Relaxed crystal structures

BaRh2O4 (P21/m), relaxed in r2SCAN:
{"group": "P2_1/m", "cell": {"a": 5.408, "b": 6.237, "c": 6.173, "beta": 105.4}, "sites": [["Ba", "2e", 0.7088, 0.25, 0.513], ["Rh", "2a", 0, 0, 0], ["Rh", "2e", 0.4993, 0.25, -0.0055], ["O", "4f", 0.3875, 0.0052, 0.1731], ["O", "2e", 0.8847, 0.25, 0.1642], ["O", "2e", 0.1197, 0.25, 0.8304]]}

BaRh2O4 (R-3m), relaxed in r2SCAN:
{"group": "R-3m", "cell": {"a": 6.263, "c": 17.817}, "sites": [["Ba", "6c", 0, 0, 0.1731], ["Rh", "3a", 0, 0, 0], ["Rh", "9e", 0.5, 0, 0], ["O", "6c", 0, 0, 0.3886], ["O", "18h", 0.8353, 0.1647, 0.0569]]}

BaRh2O4 (C2/m), no spin, relaxed in r2SCAN:
{"group": "C2/m", "cell": {"a": 12.229, "b": 6.18, "c": 5.44, "beta": 99.29}, "sites": [["Ba", "2a", 0, 0, 0], ["Ba", "2d", 0, 0.5, 0.5], ["Rh", "4f", 0.25, 0.25, 0.5], ["Rh", "4i", 0.2517, 0, 0.003], ["O", "8j", 0.1619, 0.2486, 0.8006], ["O", "4i", 0.171, 0, 0.3102], ["O", "4i", 0.6686, 0, 0.2928]]}

BaLa2O4 (P21/m), relaxed in r2SCAN:
{"group": "P2_1/m", "cell": {"a": 6.335, "b": 7.307, "c": 6.833, "beta": 110.34}, "sites": [["Ba", "2e", 0.6884, 0.25, 0.4612], ["La", "2a", 0, 0, 0], ["La", "2e", 0.4648, 0.25, -0.0799], ["O", "4f", 0.4081, 0.0129, 0.2007], ["O", "2e", 0.8501, 0.25, 0.1534], ["O", "2e", 0.0624, 0.25, 0.7967]]}

BaRu2O4 (P21/m), no spin, relaxed in r2SCAN:
{"group": "P2_1/m", "cell": {"a": 4.924, "b": 6.413, "c": 6.299, "beta": 99.14}, "sites": [["Ba", "2e", 0.6771, 0.25, 0.4999], ["Ru", "2a", 0, 0, 0], ["Ru", "2e", 0.4542, 0.25, -0.0112], ["O", "4f", 0.3946, -0.004, 0.1801], ["O", "2e", 0.8434, 0.25, 0.1454], ["O", "2e", 0.0788, 0.25, 0.7998]]}

BaIn2O4 (P21/m), relaxed in PBEsol:
{"group": "P2_1/m", "cell": {"a": 5.636, "b": 6.483, "c": 6.463, "beta": 105.75}, "sites": [["Ba", "2e", 0.7007, 0.25, 0.4969], ["In", "2a", 0, 0, 0], ["In", "2e", 0.4857, 0.25, -0.0285], ["O", "4f", 0.3964, 0.0065, 0.1954], ["O", "2e", 0.8737, 0.25, 0.167], ["O", "2e", 0.1014, 0.25, 0.8108]]}
